Relaxed structures from a DFT study of interstitial H in amorphous In-Ga-Zn oxide (In:Ga:Zn = 5:1:6)

They can include metastable forms and reference structures, such as a clean host or a free molecule. Learned potentials proposed many of the starting structures, and made any amorphous part.

A periodic cell (Ga6HIn30O90Zn36, charge +1), relaxed in r2SCAN:
163
Lattice="12.7285 0 0 0 12.7285 0 0 0 12.7285" pbc="T T T"
O 8.233 2.988 0.034
O 5.235 7.134 0.239
In 4.817 5 0.316
O 0.097 5.434 0.333
Ga 12.46 7.28 0.27
O 11.717 2.402 0.437
Zn 11.255 4.325 0.434
O 8.3 5.892 0.368
In 7.044 10.437 0.459
Zn 3.967 1.196 0.935
Zn 9.189 7.449 0.992
O 2.75 5.588 1.129
O 12.116 10.115 1.057
O 3.374 8.982 1.203
O 2.09 1.099 1.339
O 9.041 10.488 1.309
In 10.764 11.711 1.436
O 9.74 0.85 1.5
Zn 1.251 11.956 1.499
O 5.768 1.385 1.699
In 8.239 4.322 1.802
Zn 5.195 8.364 1.795
O 0.486 7.704 1.922
In 7.738 0.655 2.035
O 10.306 4.153 2.129
O 6.013 4.554 2.061
O 12.371 0.166 2.312
In 1.015 5.541 2.329
O 6.402 9.764 2.316
In 11.261 2.119 2.52
Zn 1.893 8.957 2.462
O 10.002 7.949 2.673
Zn 11.75 8.951 2.668
O 0.312 3.355 2.915
O 7.877 2.612 3.049
Zn 8.84 9.612 3.008
O 1.45 10.781 3.074
In 1.825 1.947 3.277
In 5.712 2.753 3.378
O 5.165 7.204 3.36
Ga 6.245 5.764 3.494
O 8.08 5.756 3.476
O 3.634 2.879 3.6
O 10.671 10.902 3.642
O 7.817 12.109 3.603
O 12.164 6.09 3.738
O 4.565 12.128 3.877
In 10.084 6.173 4.003
Zn 12.597 11.889 4.009
O 1.892 5.496 4.222
In 6.295 10.786 4.219
O 2.334 8.4 4.33
O 10.495 1.442 4.401
Zn 9.482 12.534 4.422
Zn 9.162 2.916 4.505
In 2.96 11.03 4.485
O 1.579 0.316 4.605
Ga 4.069 7.862 4.686
O 5.499 4.621 4.779
O 12.31 8.816 4.769
O 8.238 9.576 4.837
In 12.652 4.347 4.894
Zn 0.92 7.145 4.877
H 11.59 8.183 5.008
O 4.658 9.582 4.997
O 6.09 1.69 5.116
In 3.3 4.333 5.094
O 10.58 4.295 5.108
Zn 4.842 0.357 5.544
O 1.432 2.97 5.453
In 10.361 10.052 5.644
O 10.127 7.585 5.726
O 12.178 11.508 5.909
O 4.071 6.631 6.047
O 8.274 3.463 6.131
Ga 1.628 1.275 6.197
Zn 8.207 8.201 6.21
O 5.983 11.563 6.292
O 9.503 11.897 6.338
O 0.225 5.969 6.442
Ga 6.998 2.268 6.562
O 2.626 11.028 6.62
In 0.69 10.085 6.691
O 3.43 1.087 6.782
In 5.729 5.299 6.758
Zn 10.043 3.692 6.922
O 7.402 6.642 7.035
Zn 4.715 10.252 6.964
In 11.176 0.313 7.173
O 3.211 4.326 7.201
In 11.423 7.101 7.365
Zn 3.089 7.588 7.451
O 11.367 9.304 7.5
In 7.696 11.582 7.512
O 0.439 1.014 7.552
O 5.841 3.31 7.55
O 1.361 8.479 7.647
O 7.562 0.932 7.702
Zn 1.434 5.05 7.659
O 7.882 9.488 7.711
Zn 4.007 2.613 7.81
O 10.402 2.099 7.967
O 10.303 5.34 7.992
O 4.577 8.687 8.002
Zn 3.216 12.294 8.133
Zn 6.253 7.732 8.31
Zn 8.387 5.662 8.45
O 5.587 5.863 8.763
O 0.42 3.867 8.854
O 2.216 6.444 8.875
O 10.971 11.888 8.92
O 4.633 11.34 9.046
In 8.655 1.836 9.195
Ga 11.205 10.101 9.205
O 8.119 3.859 9.367
O 2.588 0.769 9.51
In 0.865 1.953 9.46
In 3.784 5.291 9.497
O 11.942 6.956 9.498
O 4.175 3.262 9.636
Zn 6.149 3.609 9.628
In 11.544 4.834 9.624
Zn 7.992 9.551 9.697
In 1.225 8.143 9.776
O 7.631 11.538 9.824
Zn 4.688 9.486 9.877
O 6.414 8.494 10.096
O 0.062 9.902 10.143
O 8.595 6.514 10.237
O 9.864 9.301 10.19
O 6.593 1.602 10.394
Zn 10.28 7.404 10.549
In 5.702 12.31 10.58
Zn 11.345 12.648 10.661
O 9.719 1.14 10.805
O 3.134 8.885 10.834
O 0.309 0.653 11.047
Zn 3.51 2.237 11.088
Zn 2.206 12.502 11.12
O 10.562 4.375 11.327
In 8.472 4.633 11.346
Zn 8.715 12.235 11.322
O 1.679 2.955 11.441
O 6.3 4.904 11.395
O 3.33 5.629 11.439
In 6.88 7.103 11.593
O 4.088 0.439 11.799
O 1.01 7.96 11.909
O 5.385 10.586 11.884
O 10.44 11.513 11.978
Zn 0.329 9.999 12.079
Zn 1.841 4.645 12.287
Zn 9.913 9.626 12.271
In 6.386 2.038 12.409
Zn 3.57 10.294 12.417
Zn 9.926 1.921 12.534
In 3.074 7.456 12.464
O 10.78 7.732 12.452
O 8.042 8.659 12.492
O 1.853 11.219 12.493
Zn 0.714 1.78 12.68
O 4.499 2.966 12.691
O 7.324 12.591 12.704

A periodic cell (Ga6HIn30O90Zn36, charge +1), relaxed in HSE06:
163
Lattice="12.7285 0 0 0 12.7285 0 0 0 12.7285" pbc="T T T"
O 8.213 3 0.016
O 5.25 7.138 0.209
In 4.852 5.009 0.299
O 0.104 5.42 0.345
Ga 12.47 7.262 0.262
O 11.705 2.349 0.413
Zn 11.278 4.283 0.411
O 8.325 5.892 0.383
In 7.045 10.451 0.472
Zn 3.952 1.196 0.932
Zn 9.208 7.455 1.012
O 2.765 5.594 1.133
O 12.134 10.146 1.089
O 3.362 8.955 1.172
O 2.066 1.058 1.353
O 9.055 10.469 1.35
In 10.738 11.708 1.368
O 9.712 0.827 1.479
Zn 1.207 11.902 1.53
O 5.772 1.375 1.69
In 8.254 4.318 1.799
Zn 5.182 8.354 1.783
O 0.485 7.709 1.905
In 7.73 0.642 2.06
O 10.3 4.072 2.082
O 6.026 4.565 2.058
In 1.031 5.565 2.32
O 6.248 9.866 2.254
O 12.302 0.084 2.35
In 11.252 2.085 2.49
Zn 1.928 8.936 2.477
O 10.034 7.939 2.692
Zn 11.777 8.943 2.696
O 0.303 3.308 2.893
O 7.855 2.612 3.031
Zn 8.964 9.646 3.098
O 1.455 10.752 3.118
In 1.812 1.926 3.27
In 5.708 2.753 3.356
O 5.259 7.24 3.384
O 8.114 5.732 3.494
Ga 6.275 5.757 3.497
O 3.631 2.843 3.56
O 7.817 12.106 3.621
O 12.161 6.064 3.7
O 10.595 10.759 3.859
O 4.588 12.156 3.905
In 10.104 6.218 4.042
Zn 12.525 11.823 4.056
O 1.869 5.427 4.212
In 6.28 10.767 4.196
O 10.472 1.461 4.344
O 2.377 8.275 4.264
Zn 9.512 12.519 4.424
Zn 9.166 2.941 4.473
In 2.955 11.119 4.486
O 1.581 0.315 4.6
Ga 4.106 7.87 4.674
In 12.646 4.323 4.84
O 5.465 4.637 4.764
O 12.484 8.793 4.831
O 8.067 9.509 4.801
Zn 0.923 7.102 4.868
In 3.28 4.266 5.048
O 4.613 9.615 4.986
O 6.075 1.742 5.123
O 10.593 4.321 5.098
H 11.638 8.383 5.098
O 1.418 2.951 5.429
Zn 4.893 0.36 5.572
O 10.113 7.639 5.742
In 10.083 10.067 5.929
O 12.182 11.557 5.969
O 8.298 3.48 6.113
O 4.103 6.688 6.071
Ga 1.628 1.268 6.19
Zn 8.105 8.143 6.169
O 5.995 11.544 6.317
O 0.2 5.947 6.432
O 9.484 12.047 6.366
Ga 7.002 2.327 6.55
In 0.651 10.037 6.599
O 2.599 11.025 6.597
O 3.428 1.084 6.781
In 5.64 5.304 6.75
Zn 10.062 3.691 6.902
Zn 4.653 10.264 6.941
O 3.21 4.323 7.142
O 7.329 6.654 7.089
In 11.215 0.326 7.216
In 11.422 7.093 7.351
O 5.84 3.35 7.539
Zn 3.088 7.624 7.456
O 11.402 9.29 7.514
O 8.364 9.662 7.545
In 7.687 11.688 7.514
O 0.453 1.072 7.564
Zn 1.421 5.037 7.63
O 7.52 1.013 7.729
O 1.39 8.536 7.676
Zn 4.021 2.62 7.787
O 10.408 2.111 7.976
O 10.3 5.342 7.985
O 4.591 8.714 8.021
Zn 3.177 12.294 8.131
Zn 6.122 7.605 8.394
Zn 8.396 5.66 8.457
O 5.503 5.79 8.783
O 0.446 3.878 8.898
O 2.201 6.443 8.85
O 11.001 11.87 8.928
O 4.609 11.363 9.048
In 8.662 1.879 9.189
Ga 11.244 10.089 9.218
O 8.106 3.873 9.388
O 2.579 0.764 9.523
In 0.884 1.96 9.478
In 3.694 5.251 9.507
O 11.938 6.942 9.476
Zn 8.072 9.558 9.534
O 4.162 3.256 9.62
Zn 6.131 3.674 9.63
In 11.547 4.835 9.604
In 1.24 8.156 9.767
O 7.61 11.53 9.759
Zn 4.723 9.52 9.893
O 6.506 8.523 10.035
O 8.605 6.518 10.245
O 9.89 9.29 10.184
O 0.073 9.883 10.179
O 6.573 1.58 10.419
Zn 10.301 7.399 10.554
In 5.683 12.318 10.564
Zn 11.329 12.653 10.664
O 9.692 1.136 10.789
O 3.16 8.858 10.824
O 0.3 0.655 11.034
Zn 3.533 2.229 11.089
Zn 2.195 12.496 11.133
O 10.566 4.388 11.304
Zn 8.677 12.238 11.275
In 8.479 4.651 11.36
O 6.322 4.957 11.393
O 3.332 5.616 11.448
O 1.701 2.94 11.464
In 6.91 7.141 11.588
O 4.084 0.435 11.809
O 5.401 10.584 11.842
O 1.02 7.929 11.894
O 10.4 11.5 11.957
Zn 0.363 9.97 12.109
Zn 9.88 9.612 12.246
Zn 1.859 4.629 12.314
In 6.392 2.013 12.419
In 3.082 7.443 12.447
Zn 3.59 10.282 12.42
Zn 9.888 1.913 12.53
O 10.794 7.737 12.459
O 8.038 8.671 12.524
O 1.866 11.208 12.508
Zn 0.717 1.762 12.677
O 4.529 2.976 12.687
O 7.334 12.567 12.712

A periodic cell (Ga6HIn30O90Zn36, charge +1), relaxed in r2SCAN:
163
Lattice="12.7285 0 0 0 12.7285 0 0 0 12.7285" pbc="T T T"
O 8.209 2.953 0.039
O 5.252 7.079 0.225
In 4.82 4.972 0.328
Ga 12.46 7.378 0.338
O 11.723 2.401 0.404
Zn 11.273 4.333 0.426
O 0.068 5.511 0.374
O 8.281 5.832 0.365
In 7.037 10.433 0.427
Zn 3.961 1.157 0.94
Zn 9.104 7.438 0.888
O 2.727 5.627 1.144
O 3.476 8.958 1.133
O 12.326 10.367 1.089
O 2.081 1.064 1.334
O 9.08 10.423 1.254
In 10.755 11.727 1.409
O 9.743 0.848 1.495
Zn 1.189 11.91 1.487
O 5.768 1.355 1.707
In 8.242 4.283 1.818
Zn 5.265 8.303 1.774
In 7.742 0.642 2.039
O 0.425 7.822 2.005
O 10.302 4.093 2.106
O 6.022 4.523 2.079
O 6.413 9.751 2.279
O 12.362 0.224 2.366
In 0.985 5.603 2.35
Zn 2.097 8.822 2.42
In 11.253 2.143 2.494
H 10.805 7.93 2.515
O 9.855 7.795 2.668
O 0.301 3.368 2.903
Zn 8.838 9.721 3.005
Zn 12.427 9.678 3.022
O 1.528 10.678 2.994
O 7.897 2.564 3.073
In 1.827 1.974 3.247
In 5.703 2.727 3.384
O 5.193 7.18 3.366
Ga 6.248 5.723 3.523
O 8.08 5.693 3.516
O 7.854 12.009 3.543
O 3.626 2.906 3.585
O 10.693 10.818 3.587
O 12.07 6.104 3.735
O 4.568 12.124 3.857
In 10.026 6.103 4.179
In 6.271 10.737 4.197
Zn 12.386 12.373 4.198
O 1.807 5.499 4.251
O 2.331 8.28 4.271
O 10.565 1.294 4.409
In 2.933 11.064 4.449
Zn 9.201 2.797 4.525
Zn 9.441 12.431 4.495
O 1.575 0.344 4.592
Ga 4.058 7.821 4.678
O 5.484 4.587 4.796
Zn 0.706 7.248 4.832
O 8.188 9.513 4.787
In 12.667 4.363 4.891
O 12.446 9.017 4.923
O 4.61 9.562 4.952
O 6.108 1.643 5.1
O 10.6 4.195 5.118
In 3.272 4.366 5.085
O 1.436 2.972 5.442
Zn 4.846 0.327 5.543
In 10.47 9.845 5.572
O 10.031 7.564 5.787
O 12.174 11.61 5.942
O 4.047 6.592 6.042
O 8.306 3.381 6.125
Ga 1.633 1.293 6.205
Zn 8.142 8.187 6.2
O 5.977 11.522 6.259
O 9.52 11.717 6.33
O 0.189 5.972 6.446
Ga 6.996 2.227 6.559
In 0.691 10.056 6.568
O 2.626 11.031 6.573
O 3.436 1.078 6.766
In 5.695 5.268 6.778
Zn 4.672 10.232 6.918
Zn 10.05 3.656 6.955
O 7.376 6.586 7.022
In 11.155 0.268 7.21
O 3.198 4.309 7.206
In 11.418 7.125 7.359
Zn 3.045 7.577 7.431
O 5.845 3.274 7.548
O 11.372 9.293 7.526
In 7.701 11.511 7.472
O 0.439 1.04 7.557
Zn 1.413 5.056 7.645
O 7.577 0.869 7.671
O 1.38 8.539 7.689
O 7.758 9.414 7.715
Zn 4.001 2.594 7.818
O 10.386 2.052 7.979
O 10.303 5.328 7.982
O 4.555 8.664 7.954
Zn 3.18 12.281 8.106
Zn 6.237 7.727 8.269
Zn 8.392 5.653 8.444
O 5.563 5.844 8.78
O 0.418 3.873 8.86
O 2.185 6.438 8.877
O 4.602 11.325 9.012
O 10.93 11.878 8.957
In 8.624 1.801 9.189
Ga 11.196 10.094 9.207
O 8.123 3.839 9.356
O 2.605 0.783 9.489
In 0.87 1.959 9.454
In 3.743 5.274 9.486
O 11.926 6.959 9.513
O 4.177 3.254 9.637
Zn 6.144 3.632 9.625
In 11.543 4.843 9.62
Zn 7.954 9.52 9.695
In 1.204 8.157 9.778
Zn 4.661 9.467 9.816
O 7.632 11.512 9.805
O 6.371 8.464 10.073
O 8.599 6.492 10.243
O 9.834 9.282 10.171
O 0.034 9.902 10.169
O 6.608 1.577 10.373
In 5.698 12.3 10.514
Zn 10.28 7.397 10.567
Zn 11.354 12.662 10.669
O 9.713 1.137 10.804
O 3.133 8.86 10.803
O 0.326 0.653 11.036
Zn 3.507 2.269 11.111
Zn 2.249 12.519 11.091
O 10.565 4.39 11.33
In 8.469 4.592 11.343
Zn 8.713 12.228 11.295
O 6.296 4.868 11.382
O 3.326 5.592 11.446
O 1.676 2.977 11.461
In 6.842 7.054 11.529
O 4.146 0.472 11.78
O 5.407 10.595 11.832
O 1.015 7.999 11.945
O 10.442 11.509 11.967
Zn 0.388 10.055 12.061
Zn 9.867 9.638 12.207
Zn 1.811 4.665 12.323
In 6.368 1.982 12.396
In 3.095 7.439 12.418
O 7.989 8.633 12.443
Zn 3.606 10.293 12.373
Zn 9.921 1.926 12.526
O 10.772 7.803 12.495
O 1.932 11.246 12.452
Zn 0.724 1.765 12.675
O 4.5 2.951 12.722
O 7.352 12.572 12.716

A periodic cell (Ga6HIn30O90Zn36, charge +1), relaxed in HSE06:
163
Lattice="12.7285 0 0 0 12.7285 0 0 0 12.7285" pbc="T T T"
O 8.195 2.96 0.03
O 7.355 12.567 0.012
O 5.26 7.071 0.22
In 4.845 4.975 0.315
Ga 12.464 7.365 0.332
O 11.711 2.382 0.387
Zn 11.278 4.316 0.42
O 0.069 5.502 0.392
O 8.292 5.819 0.376
In 7.04 10.437 0.44
Zn 3.958 1.172 0.926
Zn 9.111 7.431 0.884
O 2.73 5.63 1.141
O 3.468 8.934 1.121
O 12.319 10.366 1.095
O 2.076 1.069 1.344
O 9.079 10.412 1.271
In 10.742 11.717 1.401
O 9.731 0.831 1.492
Zn 1.182 11.904 1.498
O 5.771 1.367 1.705
In 8.246 4.275 1.819
Zn 5.258 8.294 1.774
O 0.422 7.815 1.995
In 7.737 0.644 2.052
O 10.293 4.043 2.091
O 6.025 4.528 2.083
In 0.995 5.63 2.346
O 6.357 9.784 2.257
O 12.336 0.193 2.356
Zn 2.096 8.816 2.417
In 11.255 2.119 2.467
H 10.811 7.892 2.517
O 9.865 7.776 2.671
O 0.289 3.339 2.905
Zn 8.878 9.707 3.031
Zn 12.43 9.701 3.037
O 1.547 10.667 3
O 7.89 2.563 3.067
In 1.831 1.985 3.243
In 5.701 2.734 3.377
O 5.234 7.193 3.383
Ga 6.263 5.72 3.526
O 8.096 5.669 3.527
O 3.627 2.902 3.588
O 10.675 10.784 3.619
O 7.831 12.032 3.559
O 12.064 6.099 3.728
O 4.571 12.131 3.863
O 1.795 5.465 4.234
In 10.028 6.107 4.197
O 2.336 8.219 4.241
In 6.265 10.727 4.185
Zn 12.346 12.442 4.226
O 10.576 1.268 4.381
In 2.935 11.099 4.439
Zn 9.219 2.799 4.503
Zn 9.429 12.409 4.509
O 1.547 0.374 4.586
Ga 4.064 7.823 4.667
O 5.47 4.607 4.796
Zn 0.703 7.238 4.83
O 8.126 9.505 4.768
In 12.667 4.359 4.863
O 12.47 9.025 4.941
O 4.579 9.575 4.929
O 6.088 1.684 5.108
O 10.614 4.201 5.117
In 3.266 4.358 5.072
Zn 4.866 0.333 5.542
O 1.427 2.988 5.452
In 10.507 9.852 5.603
O 10.031 7.579 5.788
O 4.055 6.618 6.044
O 12.174 11.605 5.958
O 8.336 3.349 6.115
Ga 1.631 1.311 6.203
Zn 8.133 8.201 6.2
O 5.976 11.518 6.254
O 9.523 11.699 6.348
O 0.182 5.979 6.442
O 2.618 11.053 6.546
Ga 7.001 2.241 6.557
In 0.709 10.057 6.567
O 3.432 1.092 6.762
In 5.671 5.291 6.773
Zn 4.653 10.234 6.892
Zn 10.065 3.634 6.952
O 7.366 6.587 7.031
In 11.166 0.244 7.242
O 3.199 4.322 7.177
In 11.407 7.109 7.356
Zn 3.06 7.589 7.446
O 5.864 3.306 7.54
O 11.386 9.269 7.536
In 7.69 11.516 7.463
O 0.438 1.053 7.554
Zn 1.404 5.046 7.643
O 7.564 0.873 7.669
O 1.421 8.592 7.723
O 7.763 9.432 7.713
Zn 4.019 2.623 7.795
O 10.371 2.017 7.973
O 10.304 5.315 7.98
O 4.57 8.684 7.953
Zn 3.187 12.306 8.105
Zn 6.236 7.729 8.28
Zn 8.392 5.643 8.447
O 5.533 5.853 8.77
O 0.408 3.867 8.876
O 2.181 6.436 8.872
O 4.584 11.341 9.031
O 10.968 11.852 8.968
In 8.613 1.796 9.184
Ga 11.209 10.07 9.216
O 8.126 3.826 9.373
O 2.597 0.802 9.491
In 0.87 1.957 9.452
In 3.733 5.285 9.492
O 11.916 6.947 9.498
O 4.181 3.277 9.621
Zn 6.145 3.66 9.622
In 11.538 4.845 9.616
Zn 7.954 9.534 9.686
In 1.211 8.155 9.781
Zn 4.66 9.473 9.811
O 7.621 11.52 9.799
O 6.377 8.466 10.081
O 8.595 6.487 10.248
O 9.834 9.278 10.172
O 0.031 9.87 10.19
O 6.601 1.557 10.389
In 5.691 12.297 10.518
Zn 10.278 7.396 10.569
Zn 11.343 12.658 10.68
O 9.698 1.135 10.794
O 3.14 8.846 10.808
O 0.321 0.66 11.022
Zn 3.523 2.281 11.094
Zn 2.249 12.531 11.097
O 10.563 4.417 11.322
In 8.469 4.599 11.349
Zn 8.696 12.237 11.295
O 6.309 4.901 11.375
O 3.335 5.591 11.448
O 1.69 2.976 11.468
In 6.85 7.066 11.53
O 4.141 0.482 11.775
O 5.418 10.614 11.842
O 1.024 7.972 11.94
O 10.423 11.509 11.974
Zn 0.418 10.039 12.077
Zn 9.866 9.633 12.21
Zn 1.824 4.663 12.331
In 6.376 1.967 12.401
In 3.103 7.428 12.414
Zn 3.616 10.281 12.381
Zn 9.897 1.914 12.528
O 10.78 7.799 12.496
O 7.985 8.636 12.456
O 1.943 11.246 12.456
Zn 0.721 1.77 12.664
O 4.53 2.962 12.705

A periodic cell (Ga6HIn30O90Zn36, charge -1), relaxed in r2SCAN:
163
Lattice="12.7285 0 0 0 12.7285 0 0 0 12.7285" pbc="T T T"
O 8.244 2.966 0.025
O 7.364 12.621 0.002
O 5.254 7.098 0.243
In 4.842 4.978 0.291
O 0.106 5.425 0.329
Ga 12.464 7.274 0.268
O 11.745 2.325 0.431
Zn 11.307 4.259 0.449
O 8.355 5.883 0.374
In 7.042 10.451 0.429
Zn 3.985 1.188 0.91
Zn 9.202 7.464 1.01
O 2.777 5.544 1.085
O 3.412 9.011 1.075
O 12.152 10.113 1.172
O 9.02 10.453 1.317
O 2.111 1.107 1.36
O 9.746 0.817 1.51
In 10.745 11.664 1.474
Zn 1.261 11.954 1.51
O 5.776 1.412 1.693
In 8.268 4.31 1.804
Zn 5.146 8.336 1.829
O 0.512 7.693 1.914
O 6.047 4.577 2.04
In 7.738 0.652 2.079
O 10.318 4.028 2.093
O 6.225 9.865 2.198
In 1.051 5.574 2.32
O 12.379 0.108 2.351
Zn 1.974 8.943 2.364
In 11.268 2.06 2.527
O 10.019 7.97 2.683
Zn 11.825 8.912 2.799
O 0.304 3.369 2.873
O 1.546 10.716 3.049
O 7.882 2.611 3.057
Zn 8.888 9.636 3.061
In 1.87 2.046 3.273
H 2.827 7.8 3.276
In 5.711 2.781 3.382
O 5.271 7.269 3.434
O 8.129 5.738 3.47
Ga 6.283 5.796 3.482
O 3.639 3.032 3.599
O 7.817 12.095 3.628
O 12.103 6.085 3.691
O 10.608 10.886 3.659
O 4.672 12.274 3.813
Zn 12.619 11.86 4.039
In 10.064 6.274 4.081
In 6.25 10.729 4.139
O 1.799 5.545 4.254
O 10.475 1.401 4.415
In 3.016 11.272 4.378
O 1.619 0.368 4.545
Zn 9.172 2.915 4.506
Zn 9.492 12.445 4.475
Ga 3.835 7.849 4.623
O 5.596 4.589 4.743
O 12.379 8.933 4.747
O 7.951 9.471 4.705
In 12.626 4.346 4.849
O 4.45 9.614 4.789
Zn 0.662 7.191 4.917
O 6.123 1.704 5.107
O 10.567 4.299 5.118
In 3.333 4.507 5.111
O 1.423 2.986 5.409
Zn 4.924 0.35 5.584
O 2.149 8.279 5.614
In 10.643 9.873 5.621
O 9.993 7.642 5.783
O 4.125 6.513 5.935
O 12.312 11.46 5.923
Ga 1.663 1.304 6.168
O 8.303 3.457 6.158
Zn 8.105 8.258 6.165
O 5.966 11.491 6.235
O 9.582 11.684 6.332
O 0.072 5.936 6.465
In 0.938 9.884 6.455
O 2.744 11.167 6.482
Ga 7.007 2.28 6.561
In 5.793 5.327 6.707
O 3.46 1.13 6.755
Zn 4.594 10.209 6.795
Zn 10.09 3.605 6.928
O 7.442 6.62 7.055
In 11.235 0.205 7.154
O 3.111 4.32 7.232
In 11.28 7.057 7.375
Zn 2.969 7.76 7.361
In 7.706 11.521 7.423
O 0.456 1.053 7.512
O 5.84 3.337 7.522
O 11.506 9.189 7.549
O 7.561 0.881 7.642
Zn 1.338 5.067 7.619
O 7.814 9.451 7.715
Zn 4.011 2.638 7.801
O 10.38 1.982 7.933
O 4.639 8.651 7.863
O 10.289 5.253 8.022
Zn 3.175 12.266 8.087
O 1.757 9.226 8.175
Zn 6.271 7.709 8.298
Zn 8.392 5.607 8.454
O 2.107 6.557 8.736
O 5.557 5.823 8.751
O 0.423 3.869 8.887
O 11.006 11.84 8.921
O 4.612 11.341 9.007
In 8.618 1.778 9.183
Ga 11.236 10.052 9.195
In 3.656 5.337 9.338
In 0.872 1.938 9.436
O 8.11 3.818 9.382
O 2.595 0.758 9.478
O 11.903 6.943 9.51
O 4.169 3.317 9.616
Zn 6.116 3.78 9.61
In 11.559 4.844 9.663
Zn 4.626 9.469 9.714
Zn 7.945 9.56 9.691
In 1.215 8.243 9.849
O 7.656 11.546 9.796
O 6.375 8.479 10.084
O 9.822 9.294 10.15
O 8.601 6.485 10.235
O 6.593 1.563 10.364
O 12.64 9.873 10.355
In 5.696 12.305 10.502
Zn 10.264 7.418 10.552
Zn 11.355 12.595 10.664
O 9.729 1.119 10.793
O 3.192 8.893 10.841
O 0.316 0.639 11.02
Zn 3.539 2.248 11.047
Zn 2.213 12.492 11.094
O 10.583 4.326 11.349
O 3.316 5.632 11.339
Zn 8.713 12.226 11.32
O 1.697 2.939 11.433
In 8.499 4.612 11.358
O 6.339 4.921 11.395
In 6.884 7.101 11.58
O 4.083 0.449 11.773
O 5.432 10.643 11.827
O 1.054 7.935 11.943
O 10.435 11.5 12.008
Zn 1.862 4.645 12.247
Zn 9.889 9.62 12.228
Zn 0.308 10.017 12.201
Zn 3.617 10.311 12.333
In 6.417 1.986 12.386
In 3.132 7.44 12.408
Zn 9.933 1.881 12.539
O 10.79 7.748 12.452
O 8.045 8.649 12.475
O 1.869 11.234 12.497
Zn 0.748 1.753 12.663
O 4.535 2.956 12.652

A periodic cell (Ga6HIn30O90Zn36, charge -1), relaxed in HSE06:
163
Lattice="12.7285 0 0 0 12.7285 0 0 0 12.7285" pbc="T T T"
O 8.229 2.975 0.016
O 7.37 12.617 0.035
O 5.258 7.096 0.235
In 4.86 4.985 0.281
Ga 12.473 7.27 0.269
O 11.734 2.315 0.423
Zn 11.309 4.251 0.446
O 0.108 5.423 0.35
O 8.365 5.872 0.381
In 7.047 10.455 0.447
Zn 3.984 1.212 0.898
Zn 9.207 7.46 1.007
O 2.785 5.543 1.082
O 3.406 8.989 1.066
O 12.125 10.096 1.164
O 9.021 10.441 1.33
O 2.112 1.125 1.376
O 9.737 0.803 1.509
In 10.734 11.654 1.472
Zn 1.277 11.973 1.523
O 5.777 1.425 1.697
In 8.27 4.307 1.802
Zn 5.144 8.331 1.83
O 0.52 7.695 1.912
O 6.05 4.586 2.037
In 7.735 0.662 2.096
O 10.306 3.99 2.082
O 6.191 9.887 2.187
O 12.363 0.085 2.339
In 1.064 5.59 2.316
Zn 1.982 8.946 2.367
In 11.268 2.043 2.51
O 10.015 7.956 2.693
Zn 11.816 8.898 2.799
O 0.3 3.354 2.869
O 7.868 2.619 3.048
Zn 8.901 9.627 3.082
O 1.566 10.723 3.055
In 1.873 2.063 3.284
H 2.838 7.777 3.277
In 5.71 2.795 3.38
O 5.285 7.269 3.436
O 8.142 5.729 3.469
Ga 6.296 5.799 3.478
O 3.639 3.038 3.617
O 7.807 12.108 3.636
O 12.101 6.084 3.681
O 10.605 10.87 3.682
O 4.671 12.264 3.825
Zn 12.624 11.854 4.038
In 10.068 6.278 4.093
In 6.247 10.731 4.129
O 1.794 5.531 4.242
O 10.467 1.402 4.379
In 3.019 11.28 4.386
O 1.619 0.38 4.54
Zn 9.181 2.924 4.484
Zn 9.495 12.436 4.481
Ga 3.848 7.853 4.624
O 5.597 4.604 4.738
O 7.904 9.455 4.687
In 12.622 4.347 4.822
O 12.39 8.935 4.756
O 4.446 9.619 4.782
Zn 0.667 7.184 4.921
O 6.109 1.73 5.109
O 10.579 4.306 5.116
In 3.334 4.522 5.105
O 1.397 2.986 5.403
Zn 4.937 0.355 5.58
O 2.157 8.28 5.61
In 10.679 9.881 5.642
O 9.995 7.644 5.786
O 4.126 6.51 5.923
O 12.327 11.453 5.934
O 8.32 3.436 6.146
Ga 1.656 1.313 6.164
Zn 8.109 8.273 6.171
O 5.971 11.494 6.238
O 9.596 11.68 6.345
In 0.956 9.878 6.445
O 0.065 5.932 6.461
O 2.742 11.165 6.478
Ga 7.012 2.287 6.556
In 5.788 5.341 6.695
O 3.452 1.135 6.752
Zn 4.599 10.206 6.78
Zn 10.097 3.59 6.921
O 7.428 6.623 7.066
In 11.245 0.186 7.184
O 3.097 4.319 7.208
In 11.281 7.048 7.371
Zn 2.959 7.757 7.362
In 7.707 11.531 7.415
O 0.451 1.061 7.51
O 5.853 3.36 7.505
O 7.556 0.887 7.643
Zn 1.321 5.05 7.625
O 11.486 9.172 7.558
O 7.813 9.474 7.706
Zn 4.026 2.658 7.776
O 10.366 1.954 7.928
O 4.63 8.655 7.859
O 10.291 5.244 8.016
Zn 3.184 12.284 8.086
O 1.721 9.201 8.17
Zn 6.254 7.705 8.306
Zn 8.401 5.608 8.458
O 5.526 5.821 8.733
O 2.103 6.545 8.739
O 0.404 3.857 8.907
O 11.046 11.821 8.934
O 4.595 11.348 9.03
In 8.606 1.779 9.183
Ga 11.245 10.033 9.205
In 3.642 5.334 9.34
In 0.872 1.934 9.434
O 8.106 3.811 9.396
O 2.587 0.774 9.476
O 11.888 6.925 9.498
O 4.181 3.331 9.599
Zn 6.115 3.84 9.595
In 11.543 4.842 9.657
Zn 4.62 9.468 9.708
Zn 7.947 9.567 9.678
O 7.65 11.546 9.794
In 1.22 8.234 9.853
O 6.377 8.477 10.083
O 8.601 6.482 10.24
O 9.822 9.291 10.155
O 6.6 1.52 10.389
O 12.636 9.835 10.372
In 5.693 12.294 10.507
Zn 10.266 7.419 10.56
Zn 11.343 12.599 10.676
O 9.716 1.124 10.787
O 3.192 8.887 10.844
O 0.313 0.651 11.011
Zn 3.556 2.262 11.033
Zn 2.216 12.512 11.103
O 10.577 4.346 11.344
O 3.324 5.633 11.336
Zn 8.696 12.24 11.321
O 1.713 2.941 11.438
In 8.496 4.621 11.363
O 6.347 4.962 11.386
In 6.89 7.116 11.581
O 4.078 0.459 11.771
O 5.443 10.66 11.845
O 1.065 7.902 11.936
O 10.419 11.505 12.014
Zn 9.896 9.619 12.235
Zn 0.332 10.014 12.212
Zn 1.871 4.65 12.252
Zn 3.625 10.3 12.341
In 6.426 1.967 12.393
In 3.143 7.433 12.401
Zn 9.912 1.877 12.545
O 10.799 7.74 12.46
O 8.039 8.653 12.485
O 1.876 11.241 12.506
O 4.569 2.969 12.635
Zn 0.744 1.77 12.656
